Relaxed structures from a DFT study of these cases:
- the reaction Hacac → acac* + H* (by O-H scission; Hacac = acetylacetone (enol)) on hydroxylated monoclinic ZrO2(-111), with 4.5 bridging OH per nm²
- the reaction OH* + Hacac → acac* + H2O (Hacac = acetylacetone (enol)) on hydroxylated monoclinic ZrO2(-111), with 4.5 bridging OH per nm²
- acetylacetone (enol) adsorbed on hydroxylated monoclinic ZrO2(-111), with 4.5 bridging OH per nm²

They can include metastable forms and reference structures, such as a clean host or a free molecule. Learned potentials proposed many of the starting structures, and made any amorphous part.

A slab (C5H20O80Zr36), relaxed in r2SCAN+rVV10 with the first 45 atoms held:
141
Lattice="11.9703 0 0 -4.9808 11.1149 0 0 0 32.5" pbc="T T F"
H 0.136 2.003 6.001
H 6.455 5.707 6.001
H 0.808 9.414 6
H 7.439 2.71 6.131
H 1.79 6.416 6.131
H -3.862 10.115 6.135
O -0.314 2.757 6.399
O 6.005 6.461 6.4
O 0.357 10.167 6.4
O 7.946 3.331 6.665
O 2.297 7.037 6.664
O -3.355 10.739 6.665
O 10.665 0.424 7.316
O 5.014 4.129 7.315
O -0.636 7.834 7.316
O 4.15 0.677 7.63
O 8.146 0.699 7.563
Zr 9.684 2.355 7.648
O -1.501 4.382 7.631
O 2.496 4.404 7.561
Zr 4.033 6.059 7.648
O -3.154 8.109 7.562
O 4.819 8.087 7.63
Zr -1.617 9.764 7.648
Zr 3.741 2.632 8.046
Zr -1.91 6.337 8.046
Zr 4.411 10.042 8.046
Zr 6.226 0.108 8.101
Zr 0.575 3.813 8.1
Zr 6.894 7.518 8.101
O 1.75 2.014 8.175
O 8.07 5.719 8.178
O 2.42 9.424 8.178
Zr 0.501 0.4 8.405
Zr 6.821 4.106 8.405
Zr 1.17 7.811 8.405
O 5.89 2.14 8.743
O 0.24 5.845 8.743
O 6.559 9.55 8.743
O -0.659 2.231 9.026
O 5.661 5.936 9.027
O 0.01 9.641 9.027
O 8.57 3.07 9.241
O 2.919 6.775 9.241
O -2.731 10.48 9.24
O 3.794 2.993 9.992
O -1.847 6.726 9.982
O 4.459 10.423 9.99
O 6.685 0.198 10.322
O 1.037 3.892 10.32
O 7.345 7.599 10.311
O 0.246 0.32 10.541
O 6.562 4.013 10.545
O 0.912 7.726 10.543
Zr 5.565 2.027 10.848
Zr -0.088 5.734 10.85
Zr 6.215 9.45 10.859
O 4.247 0.461 11.042
O -1.403 4.175 11.012
O 4.917 7.874 11.043
Zr -0.281 2.337 11.166
Zr 6.04 6.038 11.165
Zr 0.399 9.747 11.156
Zr 8.62 3.559 11.259
Zr 2.967 7.253 11.258
Zr -2.681 10.956 11.271
O 9.739 1.741 11.408
O 4.082 5.423 11.394
O -1.55 9.139 11.434
Zr 8.442 0.163 11.605
Zr 2.776 3.861 11.588
Zr -2.879 7.568 11.561
O 1.779 1.853 11.903
O 8.106 5.581 11.875
O 2.455 9.282 11.881
O 7.307 1.995 12.128
O 1.647 5.697 12.107
O -3.997 9.404 12.077
O 4.553 2.891 12.447
O -1.11 6.605 12.437
O 5.226 10.355 12.449
O -0.225 2.835 13.188
O 6.072 6.438 13.187
O 0.461 10.243 13.188
O 8.987 3.673 13.401
O 3.326 7.34 13.39
O -2.345 11.04 13.486
O 8.095 0.041 13.712
O 2.438 3.751 13.682
O -3.2 7.457 13.662
Zr 1.5 1.786 14.032
Zr 7.83 5.482 14.024
Zr 2.211 9.167 14.02
Zr 7.788 2.09 14.337
O 6.599 3.871 14.328
Zr 2.091 5.775 14.336
O 0.917 7.595 14.261
Zr -3.581 9.429 14.315
O 0.292 0.156 14.396
Zr 4.598 3.264 14.387
Zr -1.073 7.002 14.377
Zr 5.246 10.66 14.448
O 6.399 8.813 14.562
O 9.835 1.537 14.79
Zr -1.345 3.583 14.776
O 0.149 5.212 14.793
O 4.177 5.201 14.805
Zr 4.954 7.236 14.763
Zr -0.597 10.958 14.755
O 5.852 1.475 14.868
O -1.508 8.988 14.881
O 3.322 1.762 15.11
O -2.34 5.504 15.12
O 3.957 9.148 15.129
O 0.385 2.636 15.749
O 6.73 6.334 15.757
O 1.087 9.948 15.76
O 2.969 6.825 16.025
O 8.696 3.158 16.056
H 7.258 6.989 16.232
H 1.604 10.547 16.308
H 0.242 1.919 16.382
H 8.245 3.918 16.443
H 2.52 7.581 16.42
O -3.769 9.386 16.438
H 6.756 9.777 16.559
H 2.708 0.773 16.664
O -2.026 10.95 16.7
O 5.983 10.407 16.815
C -3.123 10.173 17.367
H 10.044 1.639 17.523
C 11.563 0.15 17.686
H -1.675 8.701 17.888
C 0.912 0.074 17.96
C 10.61 1.114 18.298
C -2.419 9.313 18.399
H 1.316 0.746 18.709
H 9.883 0.568 18.906
H 11.126 1.837 18.927
H -3.146 8.667 18.89
H -1.921 9.93 19.148

A slab (C5H20O80Zr36), relaxed in r2SCAN+rVV10 with the first 45 atoms held:
141
Lattice="11.9703 0 0 -4.9808 11.1149 0 0 0 32.5" pbc="T T F"
H 0.136 2.003 6.001
H 6.455 5.707 6.001
H 0.808 9.414 6
H 7.439 2.71 6.131
H 1.79 6.416 6.131
H -3.862 10.115 6.135
O -0.314 2.757 6.399
O 6.005 6.461 6.4
O 0.357 10.167 6.4
O 7.946 3.331 6.665
O 2.297 7.037 6.664
O -3.355 10.739 6.665
O 10.665 0.424 7.316
O 5.014 4.129 7.315
O -0.636 7.834 7.316
O 4.15 0.677 7.63
O 8.146 0.699 7.563
Zr 9.684 2.355 7.648
O -1.501 4.382 7.631
O 2.496 4.404 7.561
Zr 4.033 6.059 7.648
O -3.154 8.109 7.562
O 4.819 8.087 7.63
Zr -1.617 9.764 7.648
Zr 3.741 2.632 8.046
Zr -1.91 6.337 8.046
Zr 4.411 10.042 8.046
Zr 6.226 0.108 8.101
Zr 0.575 3.813 8.1
Zr 6.894 7.518 8.101
O 1.75 2.014 8.175
O 8.07 5.719 8.178
O 2.42 9.424 8.178
Zr 0.501 0.4 8.405
Zr 6.821 4.106 8.405
Zr 1.17 7.811 8.405
O 5.89 2.14 8.743
O 0.24 5.845 8.743
O 6.559 9.55 8.743
O -0.659 2.231 9.026
O 5.661 5.936 9.027
O 0.01 9.641 9.027
O 8.57 3.07 9.241
O 2.919 6.775 9.241
O -2.731 10.48 9.24
O 3.796 3.016 9.992
O -1.852 6.718 9.987
O 4.471 10.43 9.983
O 6.678 0.2 10.32
O 1.041 3.899 10.322
O 7.356 7.603 10.313
O 0.245 0.317 10.547
O 6.562 4.024 10.544
O 0.909 7.723 10.546
Zr -0.086 5.733 10.844
Zr 6.233 9.44 10.841
Zr 5.549 2.041 10.862
O 4.243 0.463 11.02
O -1.404 4.169 11.001
O 4.915 7.876 10.999
Zr -0.279 2.344 11.168
Zr 6.037 6.045 11.165
Zr 0.386 9.753 11.173
Zr 8.621 3.559 11.258
Zr 2.968 7.266 11.254
Zr -2.68 10.961 11.266
O 9.748 1.728 11.422
O 4.094 5.438 11.422
O -1.559 9.131 11.421
Zr 8.424 0.163 11.571
Zr 2.792 3.861 11.603
Zr -2.876 7.565 11.581
O 1.782 1.872 11.891
O 8.095 5.581 11.886
O 2.446 9.292 11.866
O 7.308 1.999 12.101
O 1.656 5.697 12.111
O -4.002 9.398 12.107
O -1.119 6.574 12.441
O 5.208 10.285 12.434
O 4.542 2.894 12.465
O -0.225 2.856 13.192
O 6.104 6.568 13.187
O 0.435 10.232 13.207
O 9.001 3.664 13.391
O 3.345 7.384 13.385
O -2.302 11.046 13.407
O 8.105 0.048 13.674
O 2.444 3.762 13.714
O -3.196 7.463 13.692
Zr 1.531 1.777 14.014
Zr 7.846 5.483 14.021
Zr 2.203 9.192 14.007
O 0.261 0.185 14.234
O 6.584 3.891 14.219
O 0.923 7.587 14.197
Zr 7.755 2.082 14.307
Zr 2.097 5.802 14.306
Zr -3.539 9.493 14.323
Zr -1.056 6.971 14.378
Zr 5.268 10.679 14.368
Zr 4.602 3.289 14.452
O 5.853 1.459 14.802
O 9.837 1.522 14.802
Zr -1.357 3.538 14.779
O 4.17 5.272 14.788
Zr 4.971 7.264 14.757
Zr -0.672 10.94 14.814
O 0.189 5.208 14.89
O -1.475 8.923 14.864
O 6.513 8.909 14.871
O 3.313 1.744 15.085
O -2.331 5.465 15.117
O 4 9.178 15.111
O 1.092 9.902 15.739
O 0.394 2.562 15.768
O 6.704 6.281 15.768
O 8.599 3.13 16.025
O 2.923 6.872 16.033
O -2.754 10.551 16.056
H 0.904 3.234 16.234
H 7.222 6.954 16.223
H 1.723 0.2 16.365
H 8.11 3.867 16.41
H 2.444 7.627 16.396
H 1.552 10.475 16.36
H 5.12 1.683 16.843
O 5.051 3.239 16.805
O 4.822 0.798 17.261
H 3.604 5.441 17.489
C 4.366 3.491 17.841
C 4.19 4.907 18.249
H 5.17 5.391 18.244
C 4.027 1.113 18.27
H -2.069 10.454 18.271
C 3.794 2.429 18.596
C -1.512 11.064 18.99
H 3.717 5.006 19.224
H -0.696 10.445 19.37
H 3.186 2.653 19.46
H 2.825 0.255 19.811

A slab (C5H20O80Zr36), relaxed in r2SCAN+rVV10 with the first 45 atoms held:
141
Lattice="11.9703 0 0 -4.9808 11.1149 0 0 0 32.5" pbc="T T F"
H 0.136 2.003 6.001
H 6.455 5.707 6.001
H 0.808 9.414 6
H 7.439 2.71 6.131
H 1.79 6.416 6.131
H -3.862 10.115 6.135
O -0.314 2.757 6.399
O 6.005 6.461 6.4
O 0.357 10.167 6.4
O 7.946 3.331 6.665
O 2.297 7.037 6.664
O -3.355 10.739 6.665
O 10.665 0.424 7.316
O 5.014 4.129 7.315
O -0.636 7.834 7.316
O 4.15 0.677 7.63
O 8.146 0.699 7.563
Zr 9.684 2.355 7.648
O -1.501 4.382 7.631
O 2.496 4.404 7.561
Zr 4.033 6.059 7.648
O -3.154 8.109 7.562
O 4.819 8.087 7.63
Zr -1.617 9.764 7.648
Zr 3.741 2.632 8.046
Zr -1.91 6.337 8.046
Zr 4.411 10.042 8.046
Zr 6.226 0.108 8.101
Zr 0.575 3.813 8.1
Zr 6.894 7.518 8.101
O 1.75 2.014 8.175
O 8.07 5.719 8.178
O 2.42 9.424 8.178
Zr 0.501 0.4 8.405
Zr 6.821 4.106 8.405
Zr 1.17 7.811 8.405
O 5.89 2.14 8.743
O 0.24 5.845 8.743
O 6.559 9.55 8.743
O -0.659 2.231 9.026
O 5.661 5.936 9.027
O 0.01 9.641 9.027
O 8.57 3.07 9.241
O 2.919 6.775 9.241
O -2.731 10.48 9.24
O 3.796 3.015 9.993
O -1.852 6.718 9.987
O 4.471 10.43 9.983
O 6.678 0.2 10.32
O 1.041 3.899 10.322
O 7.356 7.603 10.313
O 0.245 0.317 10.547
O 6.562 4.024 10.545
O 0.909 7.723 10.546
Zr -0.085 5.733 10.844
Zr 6.233 9.44 10.841
Zr 5.549 2.041 10.863
O 4.243 0.463 11.02
O -1.404 4.169 11.001
O 4.915 7.876 10.999
Zr -0.279 2.344 11.168
Zr 6.037 6.045 11.164
Zr 0.386 9.753 11.173
Zr 8.621 3.559 11.258
Zr 2.969 7.266 11.254
Zr -2.681 10.961 11.266
O 9.747 1.728 11.422
O 4.094 5.438 11.422
O -1.559 9.131 11.421
Zr 8.424 0.163 11.572
Zr 2.793 3.86 11.604
Zr -2.876 7.565 11.581
O 1.782 1.872 11.892
O 8.096 5.581 11.886
O 2.445 9.293 11.865
O 7.308 1.999 12.102
O 1.657 5.697 12.112
O -4.002 9.398 12.107
O -1.119 6.574 12.441
O 5.208 10.285 12.434
O 4.542 2.894 12.466
O -0.225 2.855 13.193
O 6.104 6.567 13.187
O 0.435 10.232 13.207
O 9.001 3.665 13.391
O 3.345 7.385 13.385
O -2.302 11.045 13.407
O 8.105 0.048 13.674
O 2.444 3.761 13.715
O -3.196 7.463 13.692
Zr 1.531 1.777 14.014
Zr 7.846 5.483 14.021
Zr 2.203 9.192 14.006
O 0.262 0.185 14.235
O 6.584 3.891 14.221
O 0.924 7.587 14.198
Zr 7.755 2.082 14.307
Zr 2.097 5.802 14.305
Zr -3.54 9.493 14.323
Zr -1.056 6.97 14.378
Zr 5.268 10.679 14.368
Zr 4.602 3.288 14.453
O 5.854 1.46 14.805
O 9.837 1.521 14.802
Zr -1.357 3.538 14.779
O 4.169 5.271 14.786
Zr 4.971 7.264 14.758
Zr -0.672 10.938 14.814
O 0.189 5.208 14.89
O -1.475 8.923 14.864
O 6.512 8.909 14.87
O 3.313 1.742 15.084
O -2.331 5.465 15.117
O 3.999 9.179 15.111
O 1.092 9.9 15.739
O 0.393 2.562 15.769
O 6.703 6.281 15.769
O 8.603 3.132 16.025
O 2.928 6.874 16.033
O -2.753 10.55 16.057
H 0.903 3.237 16.231
H 7.22 6.953 16.226
H 1.724 0.199 16.365
H 8.116 3.87 16.408
H 2.452 7.63 16.396
H 1.552 10.475 16.358
H 5.122 1.675 16.84
O 5.038 3.244 16.807
O 4.827 0.792 17.258
H 3.608 5.442 17.478
C 4.347 3.484 17.841
C 4.025 1.102 18.265
C 4.158 4.897 18.257
H 5.139 5.375 18.302
H -2.056 10.434 18.263
C 3.779 2.415 18.589
C -1.505 11.047 18.983
H 3.645 4.987 19.212
H -0.684 10.436 19.364
H 3.165 2.633 19.45
H 2.828 0.233 19.802

A slab (C5H20O80Zr36), relaxed in r2SCAN+rVV10 with the first 45 atoms held:
141
Lattice="11.9703 0 0 -4.9808 11.1149 0 0 0 32.5" pbc="T T F"
H 0.136 2.003 6.001
H 6.455 5.707 6.001
H 0.808 9.414 6
H 7.439 2.71 6.131
H 1.79 6.416 6.131
H -3.862 10.115 6.135
O -0.314 2.757 6.399
O 6.005 6.461 6.4
O 0.357 10.167 6.4
O 7.946 3.331 6.665
O 2.297 7.037 6.664
O -3.355 10.739 6.665
O 10.665 0.424 7.316
O 5.014 4.129 7.315
O -0.636 7.834 7.316
O 4.15 0.677 7.63
O 8.146 0.699 7.563
Zr 9.684 2.355 7.648
O -1.501 4.382 7.631
O 2.496 4.404 7.561
Zr 4.033 6.059 7.648
O -3.154 8.109 7.562
O 4.819 8.087 7.63
Zr -1.617 9.764 7.648
Zr 3.741 2.632 8.046
Zr -1.91 6.337 8.046
Zr 4.411 10.042 8.046
Zr 6.226 0.108 8.101
Zr 0.575 3.813 8.1
Zr 6.894 7.518 8.101
O 1.75 2.014 8.175
O 8.07 5.719 8.178
O 2.42 9.424 8.178
Zr 0.501 0.4 8.405
Zr 6.821 4.106 8.405
Zr 1.17 7.811 8.405
O 5.89 2.14 8.743
O 0.24 5.845 8.743
O 6.559 9.55 8.743
O -0.659 2.231 9.026
O 5.661 5.936 9.027
O 0.01 9.641 9.027
O 8.57 3.07 9.241
O 2.919 6.775 9.241
O -2.731 10.48 9.24
O 3.798 3.005 9.984
O -1.861 6.704 9.992
O 4.472 10.419 9.995
O 6.691 0.191 10.321
O 1.027 3.905 10.312
O 7.351 7.605 10.329
O 0.238 0.311 10.548
O 6.569 4.019 10.544
O 0.907 7.72 10.543
Zr 5.556 2.025 10.833
Zr -0.091 5.738 10.846
Zr 6.22 9.449 10.877
O 4.251 0.464 11.029
O -1.408 4.17 11.03
O 4.917 7.874 11.032
Zr -0.277 2.336 11.167
Zr 6.039 6.045 11.17
Zr 0.391 9.743 11.168
Zr 8.627 3.565 11.267
Zr 2.967 7.258 11.259
Zr -2.68 10.955 11.252
O 9.741 1.736 11.431
O 4.085 5.437 11.395
O -1.568 9.127 11.398
Zr 8.456 0.131 11.595
Zr 2.777 3.873 11.574
Zr -2.881 7.56 11.596
O 1.801 1.871 11.846
O 8.085 5.576 11.902
O 2.451 9.274 11.879
O 7.301 1.987 12.102
O 1.645 5.698 12.111
O -3.998 9.4 12.122
O 4.583 2.949 12.425
O -1.111 6.59 12.452
O 5.214 10.299 12.487
O -0.18 2.851 13.175
O 6.069 6.483 13.213
O 0.415 10.161 13.186
O 3.322 7.344 13.394
O -2.307 11.065 13.386
O 8.907 3.69 13.458
O 8.07 0.012 13.695
O 2.461 3.747 13.666
O -3.229 7.447 13.702
Zr 1.553 1.764 13.986
Zr 2.179 9.166 14.022
Zr 7.817 5.477 14.066
O 0.242 0.189 14.235
Zr 7.698 2.028 14.212
Zr 2.126 5.784 14.327
O 0.925 7.571 14.308
Zr -3.567 9.494 14.32
Zr 4.58 3.245 14.379
Zr -1.071 6.959 14.395
Zr 5.245 10.725 14.5
O 5.729 1.425 14.628
O 9.736 1.66 14.644
O 6.618 3.832 14.557
Zr -1.259 3.567 14.789
O 4.176 5.218 14.806
Zr 4.954 7.251 14.798
O -1.493 8.906 14.821
Zr -0.691 10.939 14.768
O 0.198 5.191 14.862
O 6.507 8.914 14.887
O 3.306 1.775 15.14
O -2.342 5.441 15.12
O 3.983 9.149 15.09
O 0.51 2.534 15.685
O 6.69 6.332 15.793
O 1.075 10.026 15.756
O 3.006 6.845 16.045
O -2.679 10.571 16.024
H 7.195 7.016 16.245
H 1.611 10.706 16.188
H 1.006 3.043 16.333
H 1.877 0.253 16.364
H 2.554 7.609 16.422
O 7.828 1.483 16.499
H 8.784 1.263 16.661
O 10.204 0.244 16.755
O 10.154 3.228 16.882
H 7.584 2.168 17.129
H 7.433 10.056 17.58
C 10.916 0.429 17.785
C -1.286 2.943 18.007
C 6.68 10.354 18.316
H -0.275 4.779 18.362
H 5.987 9.516 18.418
C 11.036 1.666 18.459
C -0.982 4.127 18.884
H -1.894 4.712 19.018
H 7.175 10.55 19.265
H -0.422 1.633 19.412
H -0.573 3.853 19.854

A slab (C5H20O80Zr36), relaxed in r2SCAN+rVV10 with the first 45 atoms held:
141
Lattice="11.9703 0 0 -4.9808 11.1149 0 0 0 32.5" pbc="T T F"
H 0.136 2.003 6.001
H 6.455 5.707 6.001
H 0.808 9.414 6
H 7.439 2.71 6.131
H 1.79 6.416 6.131
H -3.862 10.115 6.135
O -0.314 2.757 6.399
O 6.005 6.461 6.4
O 0.357 10.167 6.4
O 7.946 3.331 6.665
O 2.297 7.037 6.664
O -3.355 10.739 6.665
O 10.665 0.424 7.316
O 5.014 4.129 7.315
O -0.636 7.834 7.316
O 4.15 0.677 7.63
O 8.146 0.699 7.563
Zr 9.684 2.355 7.648
O -1.501 4.382 7.631
O 2.496 4.404 7.561
Zr 4.033 6.059 7.648
O -3.154 8.109 7.562
O 4.819 8.087 7.63
Zr -1.617 9.764 7.648
Zr 3.741 2.632 8.046
Zr -1.91 6.337 8.046
Zr 4.411 10.042 8.046
Zr 6.226 0.108 8.101
Zr 0.575 3.813 8.1
Zr 6.894 7.518 8.101
O 1.75 2.014 8.175
O 8.07 5.719 8.178
O 2.42 9.424 8.178
Zr 0.501 0.4 8.405
Zr 6.821 4.106 8.405
Zr 1.17 7.811 8.405
O 5.89 2.14 8.743
O 0.24 5.845 8.743
O 6.559 9.55 8.743
O -0.659 2.231 9.026
O 5.661 5.936 9.027
O 0.01 9.641 9.027
O 8.57 3.07 9.241
O 2.919 6.775 9.241
O -2.731 10.48 9.24
O 3.797 3.004 9.994
O -1.841 6.729 9.986
O 4.46 10.431 9.988
O 6.689 0.198 10.319
O 1.04 3.897 10.322
O 7.347 7.605 10.313
O 0.246 0.322 10.544
O 6.562 4.016 10.548
O 0.912 7.722 10.542
Zr 5.567 2.027 10.847
Zr -0.088 5.734 10.857
Zr 6.204 9.455 10.867
O 4.246 0.463 11.016
O -1.406 4.18 11
O 4.912 7.868 11.025
Zr 0.403 9.744 11.131
Zr -0.281 2.341 11.173
Zr 6.042 6.043 11.164
Zr 8.621 3.568 11.258
Zr 2.971 7.248 11.26
Zr -2.68 10.966 11.261
O 9.743 1.744 11.418
O 4.086 5.419 11.408
O -1.545 9.143 11.438
Zr 8.454 0.157 11.614
Zr 2.776 3.856 11.595
Zr -2.874 7.567 11.562
O 1.784 1.863 11.899
O 8.101 5.598 11.872
O 2.452 9.277 11.879
O 7.311 1.995 12.122
O 1.647 5.692 12.12
O -3.994 9.404 12.076
O 4.541 2.867 12.458
O -1.1 6.606 12.46
O 5.193 10.311 12.455
O -0.21 2.883 13.181
O 6.081 6.48 13.187
O 0.471 10.277 13.151
O 8.979 3.713 13.386
O 3.328 7.341 13.394
O -2.335 11.044 13.447
O 8.084 0.04 13.732
O 2.443 3.742 13.709
O -3.179 7.482 13.671
Zr 1.509 1.781 14.035
Zr 7.824 5.499 14.033
Zr 2.235 9.17 14.014
O 0.245 0.187 14.208
Zr 7.784 2.113 14.306
O 6.58 3.88 14.281
Zr 2.1 5.789 14.335
O 0.909 7.627 14.267
Zr -3.614 9.466 14.263
Zr 4.587 3.25 14.4
Zr -1.075 7.029 14.403
Zr 5.244 10.696 14.491
O 6.45 8.829 14.613
O 9.826 1.592 14.68
Zr -0.578 10.962 14.677
Zr -1.351 3.592 14.764
O 4.173 5.199 14.803
Zr 4.976 7.24 14.778
O 5.853 1.487 14.863
O 0.166 5.247 14.861
O -1.556 9.046 14.968
O 3.317 1.691 15.131
O -2.332 5.514 15.112
O 3.968 9.131 15.121
O 0.36 2.576 15.743
O 6.709 6.29 15.747
O 1.084 9.991 15.742
O 8.681 3.161 16.031
O 2.972 6.821 16.035
H 1.584 10.699 16.162
H 0.865 3.089 16.381
H 8.233 3.908 16.445
H 7.161 6.88 16.381
H 2.529 7.577 16.437
O -3.567 10.229 16.393
H -4.351 10.805 16.476
O 5.761 10.684 16.669
H -3.894 9.444 16.962
H 8.835 0.93 17.495
O 7.401 8.254 17.603
H 3.001 10.482 17.64
C 5.113 10.323 17.706
C 3.844 11.08 18.003
C 6.429 8.258 18.412
C 5.434 9.252 18.548
H 6.083 6.179 18.64
H 8.676 0.106 19.074
C 6.308 7.034 19.284
H 4.734 9.091 19.358
H 7.27 6.833 19.758
H 5.53 7.118 20.039

A slab (C5H20O80Zr36), relaxed in r2SCAN+rVV10 with the first 45 atoms held:
141
Lattice="11.9703 0 0 -4.9808 11.1149 0 0 0 32.5" pbc="T T F"
H 0.136 2.003 6.001
H 6.455 5.707 6.001
H 0.808 9.414 6
H 7.439 2.71 6.131
H 1.79 6.416 6.131
H -3.862 10.115 6.135
O -0.314 2.757 6.399
O 6.005 6.461 6.4
O 0.357 10.167 6.4
O 7.946 3.331 6.665
O 2.297 7.037 6.664
O -3.355 10.739 6.665
O 10.665 0.424 7.316
O 5.014 4.129 7.315
O -0.636 7.834 7.316
O 4.15 0.677 7.63
O 8.146 0.699 7.563
Zr 9.684 2.355 7.648
O -1.501 4.382 7.631
O 2.496 4.404 7.561
Zr 4.033 6.059 7.648
O -3.154 8.109 7.562
O 4.819 8.087 7.63
Zr -1.617 9.764 7.648
Zr 3.741 2.632 8.046
Zr -1.91 6.337 8.046
Zr 4.411 10.042 8.046
Zr 6.226 0.108 8.101
Zr 0.575 3.813 8.1
Zr 6.894 7.518 8.101
O 1.75 2.014 8.175
O 8.07 5.719 8.178
O 2.42 9.424 8.178
Zr 0.501 0.4 8.405
Zr 6.821 4.106 8.405
Zr 1.17 7.811 8.405
O 5.89 2.14 8.743
O 0.24 5.845 8.743
O 6.559 9.55 8.743
O -0.659 2.231 9.026
O 5.661 5.936 9.027
O 0.01 9.641 9.027
O 8.57 3.07 9.241
O 2.919 6.775 9.241
O -2.731 10.48 9.24
O 3.795 3.015 9.997
O -1.852 6.714 9.987
O 4.469 10.426 9.985
O 6.68 0.202 10.322
O 1.043 3.9 10.325
O 7.356 7.603 10.313
O 0.244 0.317 10.546
O 6.561 4.022 10.545
O 0.91 7.721 10.546
Zr -0.082 5.73 10.843
Zr 6.232 9.439 10.843
Zr 5.545 2.044 10.87
O 4.242 0.464 11.019
O -1.402 4.168 11.008
O 4.915 7.876 11.003
Zr -0.278 2.344 11.169
Zr 6.037 6.044 11.164
Zr 0.388 9.75 11.162
Zr 8.622 3.556 11.256
Zr 2.969 7.264 11.257
Zr -2.683 10.963 11.261
O 9.745 1.726 11.418
O 4.093 5.438 11.421
O -1.561 9.132 11.413
Zr 8.423 0.161 11.575
Zr 2.796 3.857 11.615
Zr -2.876 7.567 11.581
O 1.779 1.875 11.895
O 8.095 5.577 11.883
O 2.446 9.29 11.872
O 7.308 2.001 12.113
O 1.658 5.696 12.121
O -4.003 9.4 12.109
O -1.114 6.578 12.436
O 5.21 10.288 12.438
O 4.544 2.896 12.48
O -0.23 2.835 13.196
O 6.104 6.559 13.185
O 0.44 10.226 13.187
O 8.995 3.661 13.391
O 3.34 7.391 13.389
O -2.317 11.052 13.39
O 8.098 0.049 13.676
O 2.441 3.753 13.731
O -3.209 7.457 13.687
Zr 1.524 1.773 14.024
Zr 7.84 5.481 14.016
Zr 2.191 9.198 14.018
O 0.931 7.59 14.237
O 0.264 0.177 14.268
Zr 7.763 2.083 14.307
O 6.589 3.883 14.273
Zr 2.106 5.803 14.316
Zr -3.536 9.49 14.325
Zr -1.055 6.965 14.372
Zr 5.266 10.675 14.374
Zr 4.587 3.276 14.485
O 5.838 1.451 14.788
O 9.827 1.513 14.809
Zr -1.352 3.547 14.783
O 4.18 5.274 14.764
Zr 4.969 7.266 14.756
O -1.466 8.918 14.794
Zr -0.681 10.941 14.766
O 0.187 5.202 14.879
O 6.511 8.9 14.873
O 3.31 1.723 15.105
O -2.334 5.473 15.113
O 3.992 9.184 15.119
O 0.384 2.569 15.774
O 6.703 6.276 15.774
O 1.059 9.965 15.76
O 8.68 3.17 16.028
O 2.959 6.864 16.035
O -2.663 10.527 16.038
H 0.902 3.233 16.242
H 7.218 6.961 16.215
H 1.56 10.576 16.314
H 1.865 0.174 16.418
H 8.248 3.953 16.39
H 2.489 7.616 16.415
O 5.061 3.259 16.784
H 6.006 1.835 16.856
O 6.7 1.36 17.398
H 4.16 5.548 17.395
C 5.474 3.904 17.785
C 4.799 5.17 18.191
C 7.129 2.179 18.34
H 9.136 1.602 18.407
H 5.534 5.922 18.481
C 6.551 3.403 18.571
C 8.287 1.651 19.095
H 4.184 4.962 19.073
H 8.082 0.636 19.441
H 6.925 4.003 19.388
H 8.543 2.287 19.939
